Relaxed surfaces of CsLa5Ni12Ge12 (P2/c)

Miller indices refer to the conventional cell with roughly a = 32.0 Å, b = 4.2 Å, c = 8.4 Å, beta = 99.3°. A slab's termination, or an adsorbate's site, needn't be the most stable one. Unless it was free, the lattice is the bulk crystal's, which may come from another functional.

A (010) slab (6 Cs, 72 Ge, 30 La and 72 Ni atoms), relaxed in r2SCAN with the first 60 atoms held:
180
Lattice="8.3536 0 0 3.1775 31.6322 0 0 0 27.6922" pbc="T T F"
Ge 4.218 2.564 12.396
Ni 2.066 3.464 12.423
Ni 5.288 28.168 12.423
Ge 3.137 29.068 12.396
Ni 1.6 8.385 12.645
Ni 5.755 23.247 12.645
Ge 7.887 9.525 12.695
Ge 7.965 12.226 12.693
Ni 5.895 13.35 12.672
Ni 9.813 18.282 12.672
Ge 7.743 19.406 12.693
Ge 7.821 22.107 12.695
La 3.846 5.988 12.809
La 8.023 5.988 12.764
La 3.677 15.816 12.793
La 7.854 15.816 12.78
La 3.508 25.644 12.809
La 7.685 25.644 12.764
Ni 5.776 8.385 12.928
Ge 3.71 9.525 12.878
Ge 3.788 12.226 12.88
Ni 1.718 13.35 12.901
Ni 5.636 18.282 12.901
Ge 3.566 19.406 12.88
Ge 3.644 22.107 12.878
Ni 9.931 23.247 12.928
Ni 6.243 3.464 13.15
Ni 9.465 28.168 13.15
Ge 8.394 2.564 13.177
Ge 7.314 29.068 13.177
Ni 3.797 3.458 14.482
Ni 3.557 28.175 14.482
Ge 1.679 4.428 14.586
Ge 5.676 27.205 14.586
Ge 1.789 7.296 14.779
Ni 8.072 8.399 14.767
Ni 7.798 13.333 14.761
Ge 5.727 14.454 14.809
Ge 9.981 17.179 14.809
Ni 7.91 18.299 14.761
Ni 7.636 23.233 14.767
Ge 5.566 24.337 14.779
Cs 2.088 0 14.878
Cs 6.265 0 14.901
La 1.661 10.869 14.883
La 5.838 10.869 14.895
La 5.693 20.763 14.883
La 9.87 20.763 14.895
Ge 5.966 7.296 15
Ni 3.895 8.399 15.012
Ni 3.621 13.333 15.017
Ge 1.551 14.454 14.969
Ge 5.804 17.179 14.969
Ni 3.733 18.299 15.017
Ni 3.459 23.233 15.012
Ge 9.742 24.337 15
Ge 5.856 4.428 15.193
Ge 9.852 27.205 15.193
Ni 7.974 3.458 15.296
Ni 7.734 28.175 15.296
Ge 4.373 3.167 8.044
Ge 2.982 28.466 8.044
Ni 2.231 3.894 8.331
Ni 5.123 27.738 8.331
La 3.806 6.277 8.443
Ge 7.901 12.334 8.445
Ge 7.807 19.299 8.445
La 3.548 25.355 8.443
La 7.947 6.236 8.478
Ge 3.766 9.508 8.524
Ge 7.919 9.545 8.462
Ge 3.726 12.411 8.5
Ge 3.628 19.221 8.5
Ge 3.588 22.124 8.524
Ge 7.789 22.087 8.462
La 7.76 25.397 8.478
La 3.677 15.816 8.618
La 7.854 15.816 8.608
Ge 8.459 3.114 8.676
Ge 7.248 28.518 8.676
Ni 1.664 8.546 8.818
Ni 5.822 13.335 8.8
Ni 9.886 18.297 8.8
Ni 5.691 23.086 8.818
Ni 5.855 8.528 8.938
Ni 1.62 13.286 8.894
Ni 5.734 18.346 8.894
Ni 9.853 23.104 8.938
Ni 6.309 3.769 8.978
Ni 9.399 27.864 8.978
Cs 2.088 0 10.012
Cs 6.265 0 10.109
Ni 3.862 3.626 10.287
Ni 3.492 28.006 10.287
Ge 1.719 4.594 10.453
Ge 5.636 27.038 10.453
Ni 8.031 8.408 10.553
La 1.679 10.903 10.594
La 5.816 10.931 10.6
Ni 7.819 13.394 10.567
Ni 7.889 18.239 10.567
La 5.675 20.73 10.594
La 9.892 20.701 10.6
Ni 7.676 23.224 10.553
Ge 1.744 7.196 10.675
Ni 3.825 8.414 10.695
Ni 3.692 13.355 10.734
Ge 5.75 14.576 10.708
Ge 9.958 17.056 10.708
Ni 3.662 18.278 10.734
Ni 3.529 23.218 10.695
Ge 5.61 24.436 10.675
Ge 1.585 14.477 10.83
Ge 5.769 17.155 10.83
Ge 5.926 7.272 10.857
Ge 9.782 24.36 10.857
Ni 8.036 3.523 11.034
Ge 5.892 4.472 11.046
Ge 9.816 27.16 11.046
Ni 7.672 28.109 11.034
Ge 4.23 2.573 16.6
Ni 2.061 3.445 16.641
Ni 5.293 28.188 16.641
Ge 3.124 29.059 16.6
Ge 7.898 9.573 16.833
Ge 7.93 12.194 16.833
Ge 7.778 19.438 16.833
Ge 7.81 22.059 16.833
Ni 1.633 8.429 16.921
Ni 5.828 13.336 16.938
Ni 9.879 18.296 16.938
Ni 5.722 23.204 16.921
Ge 3.713 9.615 16.975
Ge 3.757 12.147 16.989
Ge 3.597 19.485 16.989
Ge 3.641 22.018 16.975
La 3.744 6.028 17.112
La 8.012 5.979 17.145
Ni 5.787 8.453 17.109
Ni 1.684 13.311 17.088
La 7.854 15.816 17.121
Ni 5.671 18.321 17.088
Ni 9.921 23.179 17.109
La 3.61 25.604 17.112
La 7.696 25.653 17.145
La 3.677 15.816 17.173
Ge 8.377 2.585 17.433
Ni 6.208 3.537 17.38
Ni 9.5 28.095 17.38
Ge 7.331 29.048 17.433
Ni 3.898 3.692 18.553
Ni 3.457 27.94 18.553
Ni 7.91 8.385 18.767
Ni 7.885 13.358 18.78
Ni 7.823 18.274 18.78
Ni 7.797 23.247 18.767
Ni 3.763 8.421 18.897
Ni 3.683 13.375 18.896
Ni 3.671 18.257 18.896
Ni 3.591 23.211 18.897
Ge 1.741 4.217 18.999
Ge 5.613 27.415 18.999
Ge 1.667 7.501 19.15
La 5.845 10.839 19.079
La 1.627 10.894 19.07
La 5.727 20.738 19.07
La 9.863 20.793 19.079
Ge 5.688 24.131 19.15
Cs 2.088 0 19.2
Cs 6.265 0 19.181
Ge 5.84 7.395 19.24
Ge 1.586 14.326 19.22
Ge 5.796 14.258 19.17
Ge 5.768 17.307 19.22
Ge 9.912 17.374 19.17
Ge 9.867 24.237 19.24
Ni 7.87 3.841 19.27
Ni 7.838 27.791 19.27
Ge 5.759 4.742 19.375
Ge 9.949 26.89 19.375

A (10-2) slab (6 Cs, 72 Ge, 30 La and 72 Ni atoms), relaxed in r2SCAN:
180
Lattice="4.2058 0 0 0 63.296 0 0 0 29.4451" pbc="T T F"
Ge 2.015 53.825 8.15
Ge 2.042 50.865 8.204
La 2.029 57.128 8.152
Ge 2.369 34.771 8.277
Ni 0.686 59.45 8.342
Ge 2.79 60.24 8.264
Ge 2.056 44.048 8.382
Ge 2.054 41.189 8.51
La 2.062 47.451 8.505
Ni 4.138 49.954 8.631
Ni 4.105 54.779 8.559
La 2.017 37.905 8.68
Ni 4.152 44.994 8.778
Ni 0.255 35.418 8.873
Ni 4.149 40.226 8.949
Cs 0.098 0.003 10.128
La 4.195 52.404 10.248
Ni 1.97 54.938 10.242
Ge 4.168 4.998 10.288
Cs 4.169 31.791 10.267
Ge 4.033 58.719 10.316
Ge 0.002 7.734 10.372
Ge 0.006 14.558 10.387
Ge 4.202 17.548 10.407
Ge 0.105 27.133 10.444
Ni 2.013 49.936 10.384
La 0.025 11.151 10.527
Ge 0.036 24.378 10.481
Ni 2.36 35.383 10.523
Ni 2.009 45.126 10.494
Ge 4.101 56.064 10.477
Ni 1.929 59.771 10.52
La 4.19 20.96 10.596
La 0.009 42.668 10.558
Ge 4.136 48.83 10.626
Ni 2.055 4.171 10.734
Ni 2.001 40.172 10.666
Ge 4.132 46.22 10.722
Ni 2.096 8.677 10.758
Ni 2.111 13.639 10.754
Ni 2.097 18.459 10.786
Ni 2.146 23.428 10.857
Ge 4.126 39.019 10.913
Ni 2.224 27.934 10.957
Ge 0.201 36.314 10.964
Ni 4.161 3.796 12.347
Ni 3.874 59.958 12.266
Ge 2.224 53.831 12.369
Ge 2.058 2.771 12.523
La 2.167 6.288 12.487
Ni 4.182 8.744 12.54
La 2.104 16.038 12.477
Ni 0.153 28.248 12.536
Ge 1.629 34.38 12.526
Ge 2.216 51.16 12.463
Ni 0.161 54.921 12.523
La 2.126 57.4 12.472
Ni 0.031 13.577 12.561
Ni 4.18 18.499 12.598
Ni 0.033 23.334 12.64
La 2.058 25.771 12.63
Ni 0.157 50.086 12.601
Ge 1.793 60.866 12.596
Ge 2.095 9.872 12.686
Ge 2.132 12.455 12.695
Ge 2.079 19.622 12.739
Ge 2.22 44.038 12.66
La 2.095 47.594 12.678
Ge 2.119 22.204 12.77
Ni 0.231 40.265 12.847
Ge 2.266 41.359 12.771
Ni 0.157 45.114 12.797
Ge 2.259 29.204 12.854
Ni 3.72 35.249 12.984
La 2.073 37.793 12.957
Ge 0.371 59.159 14.35
Ni 2.212 54.991 14.469
Ge 0.095 56.074 14.532
Cs 0.011 0.24 14.606
Ni 2.593 3.656 14.553
Ge 0.416 4.61 14.642
La 0.005 52.56 14.579
Ge 0.214 7.594 14.659
Ni 2.368 8.656 14.671
La 0.028 11.168 14.689
Ni 2.087 13.655 14.712
Ge 4.196 14.72 14.713
Ge 0.009 17.323 14.732
Ni 2.118 18.388 14.733
Ni 1.678 35.247 14.711
Ge 4.192 49.024 14.665
Ni 2.083 50.152 14.662
Ni 2.528 60.092 14.734
La 4.178 20.875 14.756
Ni 1.838 23.388 14.774
Ge 3.991 24.45 14.786
Ge 3.79 27.434 14.803
Cs 4.195 31.804 14.839
Ni 2.123 45.188 14.783
Ge 0.014 46.316 14.78
Ni 1.613 28.387 14.892
Ge 4.111 39.266 14.913
La 4.201 42.779 14.867
Ni 1.994 40.349 14.976
Ge 3.835 36.181 15.095
La 2.132 57.546 16.488
Ni 0.485 60.091 16.461
Ge 1.947 2.84 16.591
Ni 4.049 50.225 16.648
Ni 3.975 55.074 16.598
Ge 2.087 9.84 16.675
Ge 2.127 12.422 16.706
Ge 2.074 19.589 16.75
Ge 1.94 53.981 16.675
La 2.147 6.273 16.815
Ni 4.173 8.71 16.805
Ni 0.026 13.545 16.848
Ge 2.111 22.172 16.759
Ge 2.412 34.474 16.849
Ni 4.049 45.254 16.844
La 2.111 47.746 16.768
Ge 1.986 51.301 16.785
Ni 4.053 3.796 16.909
Ni 4.175 18.467 16.884
Ni 0.024 23.3 16.905
Ge 2.148 29.273 16.922
Ni 4.044 40.419 16.922
Ge 2.577 60.96 16.919
La 2.102 16.006 16.968
La 2.038 25.755 16.959
La 2.08 37.94 16.973
Ge 1.989 44.18 16.982
Ni 0.045 28.248 17.098
Ge 1.982 41.509 17.076
Ni 0.332 35.382 17.18
Ni 1.982 4.11 18.488
Ge 0.08 56.32 18.532
Ge 4.005 59.026 18.481
Ni 2.06 8.616 18.588
Ni 2.108 13.585 18.659
Ni 2.095 18.405 18.691
Ni 2.109 23.367 18.687
Ni 2.151 27.872 18.711
Ge 0.074 49.12 18.723
La 0.016 11.084 18.849
Ge 0.07 46.509 18.819
Ni 2.205 55.168 18.779
La 4.181 20.893 18.918
Ni 2.277 35.569 18.925
La 4.197 52.672 18.887
Ni 1.846 59.957 18.922
Ge 4.101 4.91 19.001
Ge 4.17 7.666 18.964
Ge 0.004 14.496 19.038
Ge 0.105 39.275 18.968
Ni 2.197 50.214 18.951
Ge 4.199 17.485 19.058
Ge 4.204 24.31 19.073
Ge 0.172 36.621 19.13
Ni 2.193 45.404 19.061
Cs 0.037 0.252 19.178
Ge 0.037 27.045 19.157
Ni 2.236 40.401 19.203
La 0.01 42.935 19.198
Cs 4.108 32.041 19.317
Ni 0.056 55.114 20.496
Ni 3.951 59.922 20.573
Ni 0.054 50.346 20.667
Ni 0.068 45.386 20.814
La 2.189 57.435 20.765
Ni 0.1 40.561 20.886
La 2.144 47.888 20.94
Ge 2.151 54.151 20.935
Ni 3.52 35.89 21.103
Ge 2.149 51.292 21.063
Ge 1.416 35.099 21.181
Ge 2.164 44.475 21.242
Ge 1.836 60.569 21.168
La 2.176 38.211 21.293
Ge 2.191 41.515 21.295

A (10-1) slab (4 Cs, 48 Ge, 20 La and 48 Ni atoms), relaxed in r2SCAN with the first 58 atoms held:
120
Lattice="4.2058 0 0 0 31.7914 0 0 0 32.8071" pbc="T T F"
Ge 1.712 1.72 12.463
Ni 2.218 17.502 12.623
La 4.2 19.976 12.814
Ni 3.799 2.567 12.971
Ni 1.962 22.453 13.001
La 2.125 5.09 13.175
Ge 4.095 23.519 13.298
Ni 0.123 7.494 13.368
Ge 3.902 26.383 13.475
Ge 2.194 8.596 13.664
Ge 2.196 11.291 13.856
Ni 1.739 27.303 13.957
Ni 0.128 12.376 14.133
La 2.109 14.852 14.326
Cs 4.194 30.748 14.326
Ni 0.128 17.328 14.518
Ni 1.739 2.401 14.694
Ge 2.196 18.413 14.795
Ge 2.194 21.108 14.987
Ge 3.902 3.321 15.176
Ni 0.123 22.21 15.284
Ge 4.095 6.185 15.353
La 2.125 24.614 15.476
Ni 1.962 7.251 15.65
Ni 3.799 27.137 15.68
La 4.2 9.728 15.837
Ni 2.218 12.202 16.028
Ge 1.712 27.984 16.188
Ge 0.08 13.284 16.305
Ge 4.126 16.003 16.502
Ge 2.493 1.303 16.619
Ni 1.988 17.084 16.779
La 0.006 19.559 16.97
Ni 0.407 2.15 17.127
Ni 2.244 22.036 17.157
La 2.081 4.673 17.331
Ni 4.083 7.077 17.523
Ge 0.111 23.101 17.454
Ge 0.303 25.966 17.631
Ge 2.012 8.178 17.82
Ge 2.01 10.873 18.012
Ni 2.467 26.886 18.113
Ni 4.078 11.958 18.289
La 2.096 14.435 18.481
Cs 0.012 30.33 18.481
Ni 4.078 16.911 18.674
Ni 2.467 1.983 18.85
Ge 2.01 17.996 18.951
Ge 2.012 20.691 19.143
Ge 0.303 2.903 19.332
Ni 4.083 21.793 19.44
Ge 0.111 5.768 19.509
La 2.081 24.197 19.632
Ni 2.244 6.833 19.806
Ni 0.407 26.719 19.836
La 0.006 9.311 19.993
Ni 1.988 11.785 20.184
Ge 2.493 27.567 20.344
Ge 4.136 17.124 8.143
Ge 2.444 2.644 8.228
Ni 2.032 17.933 8.643
La 0.006 20.467 8.688
Ni 0.33 3.205 8.883
La 2.081 5.718 8.994
Ge 0.125 23.891 8.97
Ni 2.231 22.902 9.195
Ge 0.25 26.724 9.289
Ge 2.105 9.025 9.369
Ni 0.001 8.019 9.611
Ge 2.091 11.825 9.644
Cs 0.126 31.25 9.771
Ni 2.377 27.434 9.924
La 2.1 15.271 9.991
Ni 4.189 12.684 10.166
Ni 4.109 17.782 10.389
Ni 2.416 2.948 10.542
Ge 2.034 18.864 10.711
Ge 2.125 21.439 10.921
Ni 0.035 22.609 11.022
Ge 0.263 3.814 11.066
La 2.156 25.013 11.199
Ge 0.019 6.491 11.297
Ni 2.117 7.707 11.381
Ni 0.343 27.55 11.502
La 0.024 10.195 11.592
Ni 2.061 12.678 11.859
Ge 2.438 28.394 12.005
Ge 4.179 13.769 12.194
Ge 0.088 16.402 12.321
Ge 4.118 12.884 20.486
Ge 0.026 15.518 20.613
Ge 1.768 0.893 20.802
Ni 2.144 16.608 20.948
La 4.182 19.091 21.215
Ni 3.863 1.736 21.305
Ni 2.089 21.579 21.426
Ge 4.187 22.795 21.51
La 2.049 4.274 21.608
Ge 3.943 25.473 21.741
Ni 4.171 6.677 21.785
Ge 2.081 7.848 21.886
Ge 2.172 10.422 22.096
Ni 1.79 26.339 22.266
Ni 0.097 11.504 22.419
Ni 0.017 16.603 22.642
La 2.106 14.015 22.816
Ni 1.828 1.853 22.883
Cs 4.079 29.828 23.036
Ge 2.115 17.462 23.163
Ni 4.205 21.268 23.196
Ge 2.101 20.262 23.439
Ge 3.956 2.563 23.518
Ni 1.975 6.384 23.612
Ge 4.081 5.395 23.837
La 2.125 23.569 23.813
Ni 3.876 26.082 23.924
La 4.199 8.82 24.119
Ni 2.174 11.354 24.164
Ge 1.762 26.642 24.579
Ge 0.07 12.163 24.664

A (001) slab (4 Cs, 48 Ge, 20 La and 48 Ni atoms), relaxed in r2SCAN with the first 57 atoms held:
120
Lattice="4.2058 0 0 0 32.0529 0 0 0 32.5571" pbc="T T F"
Ge 3.902 29.303 12.623
Ge 2.01 14.152 12.782
Ni 4.078 15.271 12.768
Ni 1.739 30.317 12.849
Ni 1.962 25.385 13.184
Ge 4.095 26.491 13.194
Ni 4.083 10.358 13.295
Ge 2.012 11.499 13.296
La 4.2 22.944 13.645
La 2.081 7.986 13.733
Ge 2.493 4.547 13.919
Ge 0.08 19.388 14.115
Ni 2.218 20.505 14.102
Ni 0.407 5.497 14.189
Ni 1.988 15.595 14.643
Ge 4.126 16.711 14.631
Ni 3.799 30.603 14.556
Ge 1.712 31.553 14.827
La 2.125 28.113 15.013
La 0.006 13.156 15.101
Ge 2.194 24.601 15.45
Ni 0.123 25.742 15.451
Ge 0.111 9.609 15.552
Ni 2.244 10.715 15.562
Ni 2.467 5.783 15.897
Ni 0.128 20.829 15.978
Ge 2.196 21.948 15.964
Ge 0.303 6.796 16.123
Cs 0.012 2.361 16.434
La 2.109 18.387 16.434
Ge 0.303 29.978 16.745
Ge 2.196 14.826 16.904
Ni 0.128 15.946 16.89
Ni 2.467 30.992 16.971
Ni 2.244 26.059 17.306
Ge 0.111 27.165 17.316
Ni 0.123 11.032 17.417
Ge 2.194 12.173 17.418
La 0.006 23.618 17.767
La 2.125 8.661 17.855
Ge 1.712 5.222 18.041
Ge 4.126 20.063 18.237
Ni 1.988 21.179 18.224
Ni 3.799 6.172 18.311
Ni 0.407 31.277 18.678
Ni 2.218 16.269 18.765
Ge 0.08 17.386 18.753
Ge 2.493 0.174 18.949
La 2.081 28.788 19.135
La 4.2 13.83 19.223
Ge 2.012 25.275 19.572
Ni 4.083 26.416 19.573
Ge 4.095 10.283 19.673
Ni 1.962 11.389 19.684
Ni 1.739 6.457 20.019
Ni 4.078 21.503 20.1
Ge 2.01 22.623 20.086
Cs 0.059 0.971 8.243
La 2.111 16.835 8.346
Ge 0.251 28.599 8.495
Ge 2.128 13.575 8.572
Ni 0.033 14.574 8.853
Ge 0.125 25.712 8.927
Ni 2.378 29.448 8.927
Ge 2.103 10.759 9.034
Ni 2.231 24.84 9.404
Ni 0 9.868 9.526
Ge 1.832 4.156 9.598
La 2.103 7.404 9.595
La 0.011 22.256 9.581
Ge 4.189 18.816 9.671
Ni 3.94 4.941 10.081
Ni 2.08 19.768 10.114
Ni 0.346 29.944 10.429
Ni 2.179 14.98 10.508
Ge 0.054 16.124 10.58
Ge 2.438 30.903 10.702
La 2.159 27.401 10.765
La 4.189 12.495 10.884
Ni 0.032 25.008 11.23
Ni 2.091 10.031 11.323
Ge 2.123 23.848 11.441
Ge 4.187 8.839 11.552
Ni 1.817 5.192 11.715
Ni 4.155 20.147 11.731
Ge 2.067 21.275 11.869
Ge 3.964 6.165 12.011
Cs 0.064 1.765 12.281
La 2.108 17.77 12.293
Ge 3.897 7.477 20.248
La 2.1 19.018 20.658
Ge 3.954 30.568 20.845
Cs 0.063 2.991 21.038
Ge 2.05 15.45 20.974
Ni 4.132 16.567 21.01
Ni 1.808 31.525 21.138
Ge 4.189 27.934 21.303
Ge 2.12 12.925 21.424
Ni 2.092 26.754 21.524
Ni 0.029 11.78 21.626
La 4.197 24.316 21.97
La 2.172 9.463 22.085
Ge 2.461 6.055 22.207
Ni 2.157 21.805 22.342
Ge 0.039 20.692 22.351
Ni 0.362 6.995 22.47
Ni 2.073 16.913 22.725
Ni 3.912 31.682 22.818
Ge 4.181 17.879 22.969
Ge 1.801 0.331 23.312
La 0.007 14.483 23.339
Ni 0.018 26.92 23.333
La 2.122 29.25 23.37
Ni 2.261 12.02 23.494
Ge 2.121 26.001 23.816
Ni 0.044 22.388 23.89
Ni 2.39 7.53 23.959
Ge 0.154 11.136 23.973
Ge 2.14 23.291 24.2
Ge 0.263 8.377 24.393

A (001) slab (6 Cs, 72 Ge, 30 La and 72 Ni atoms), relaxed in r2SCAN with the first 57 atoms held:
180
Lattice="4.2058 0 0 0 32.0529 0 0 0 40.8011" pbc="T T F"
Ge 0.303 29.978 16.745
Ge 2.196 14.826 16.904
Ni 0.128 15.946 16.89
Ni 2.467 30.992 16.971
Ni 2.244 26.059 17.306
Ge 0.111 27.165 17.316
Ni 0.123 11.032 17.417
Ge 2.194 12.173 17.418
La 0.006 23.618 17.767
La 2.125 8.661 17.855
Ge 1.712 5.222 18.041
Ge 4.126 20.063 18.237
Ni 1.988 21.179 18.224
Ni 3.799 6.172 18.311
Ni 0.407 31.277 18.678
Ni 2.218 16.269 18.765
Ge 0.08 17.386 18.753
Ge 2.493 0.174 18.949
La 2.081 28.788 19.135
La 4.2 13.83 19.223
Ge 2.012 25.275 19.572
Ni 4.083 26.416 19.573
Ge 4.095 10.283 19.673
Ni 1.962 11.389 19.684
Ni 1.739 6.457 20.019
Ni 4.078 21.503 20.1
Ge 2.01 22.623 20.086
Ge 3.902 7.471 20.245
Cs 4.194 3.035 20.556
La 2.096 19.062 20.556
Ge 3.902 30.652 20.867
Ge 2.01 15.501 21.026
Ni 4.078 16.62 21.012
Ni 1.739 31.666 21.093
Ni 1.962 26.734 21.428
Ge 4.095 27.84 21.438
Ni 4.083 11.707 21.539
Ge 2.012 12.848 21.54
La 4.2 24.293 21.889
La 2.081 9.335 21.977
Ge 2.493 5.896 22.163
Ni 2.218 21.854 22.346
Ni 0.407 6.846 22.433
Ge 0.08 20.737 22.359
Ni 3.799 31.952 22.8
Ni 1.988 16.944 22.887
Ge 4.126 18.06 22.875
Ge 1.712 0.849 23.071
La 0.006 14.505 23.345
La 2.125 29.462 23.257
Ge 2.194 25.95 23.694
Ni 0.123 27.091 23.695
Ge 0.111 10.958 23.795
Ni 2.244 12.064 23.806
Ni 2.467 7.132 24.141
Ni 0.128 22.178 24.222
Ge 2.196 23.297 24.208
Cs 0.072 0.971 8.239
La 2.172 16.825 8.348
Ge 2.172 13.568 8.544
Ge 0.242 28.602 8.476
Ni 0.081 14.569 8.839
Ge 0.137 25.671 8.907
Ni 2.367 29.447 8.919
Ge 2.148 10.745 9.003
Ni 2.247 24.807 9.436
Ni 0.049 9.856 9.537
Ge 1.869 4.188 9.58
La 2.151 7.44 9.608
Ge 0.069 18.811 9.643
La 0.064 22.257 9.606
Ni 3.978 4.98 10.074
Ni 2.171 19.764 10.11
Ni 0.329 29.947 10.408
Ni 2.25 14.964 10.482
Ge 0.118 16.089 10.599
La 2.152 27.378 10.73
Ge 2.419 30.898 10.703
La 4.201 12.488 10.861
Ni 0.123 24.943 11.171
Ni 2.182 10.016 11.269
Ge 2.204 23.861 11.519
Ge 0.059 8.891 11.616
Ni 1.851 5.229 11.69
Ni 0.067 20.148 11.676
Ge 2.169 21.25 11.902
Ge 4.003 6.202 12.012
Cs 0.085 1.771 12.258
La 2.128 17.767 12.284
Ge 3.844 29.329 12.584
Ge 1.974 14.148 12.749
Ni 4.035 15.269 12.806
Ni 1.688 30.315 12.862
Ge 4.05 26.417 13.087
Ge 1.957 11.478 13.21
Ni 1.89 25.37 13.302
Ni 3.998 10.39 13.383
La 0.042 22.875 13.699
La 2.13 7.981 13.796
Ge 2.537 4.583 13.86
Ge 0.013 19.397 14.063
Ni 0.447 5.504 14.195
Ni 2.113 20.492 14.174
Ni 1.999 15.602 14.628
Ge 4.133 16.722 14.628
Ni 3.763 30.585 14.557
Ge 1.678 31.536 14.834
La 2.105 28.097 14.963
La 4.204 13.158 15.073
Ni 0.088 25.748 15.391
Ni 2.224 10.737 15.519
Ge 2.174 24.595 15.491
Ge 0.102 9.631 15.574
Ni 2.488 5.759 15.893
Ni 0.102 20.804 15.973
Ge 2.181 21.938 15.994
Ge 0.322 6.766 16.137
Cs 4.198 2.363 16.418
La 2.107 18.386 16.428
Ge 0.304 8.137 24.381
La 2.115 19.765 24.693
Cs 0.001 3.726 24.771
Ge 0.333 31.385 24.974
Ge 2.198 16.208 25.116
Ni 0.127 17.332 25.127
Ni 2.498 0.333 25.233
Ge 0.112 28.502 25.516
Ge 2.173 13.537 25.6
Ni 2.234 27.382 25.595
Ni 0.087 12.383 25.705
La 0.014 24.944 26.036
La 2.11 10.033 26.141
Ge 1.687 6.61 26.313
Ge 4.132 21.422 26.538
Ni 1.992 22.52 26.476
Ni 3.775 7.546 26.583
Ni 0.468 0.579 26.925
Ni 2.141 17.653 26.957
Ge 0.032 18.768 27.005
Ge 2.562 1.49 27.296
La 2.141 30.144 27.3
La 0.035 15.217 27.372
Ni 4.015 27.715 27.679
Ni 1.887 12.755 27.778
Ge 1.979 26.631 27.882
Ge 4.053 11.704 28.002
Ni 1.698 7.872 28.265
Ge 2.08 23.937 28.356
Ge 3.86 8.866 28.521
Ni 4.173 22.821 28.456
La 2.119 20.346 28.92
Ge 4.01 31.861 29.091
Ge 2.124 16.794 29.168
Ni 0.013 17.908 29.25
Ni 1.856 0.761 29.431
Cs 0.094 4.338 29.387
Ge 0.077 29.198 29.454
Ge 2.204 14.254 29.558
Ni 2.201 28.094 29.806
Ni 0.124 13.193 29.928
La 0.019 25.647 30.227
La 2.155 10.853 30.352
Ge 2.44 7.447 30.458
Ni 2.164 23.109 30.599
Ni 0.342 8.383 30.736
Ge 0.05 21.971 30.673
Ni 2.127 18.218 30.959
Ni 3.975 0.908 31.083
Ge 0.024 19.192 31.227
La 0.049 15.829 31.541
Ni 0.063 28.251 31.539
Ge 1.86 1.619 31.6
La 2.179 30.541 31.583
Ni 2.259 13.404 31.681
Ge 2.161 27.332 32.07
Ni 2.374 8.917 32.221
Ge 0.149 12.529 32.232
Ni 0.056 23.71 32.158
Ge 2.156 24.62 32.449
Ge 0.248 9.763 32.663
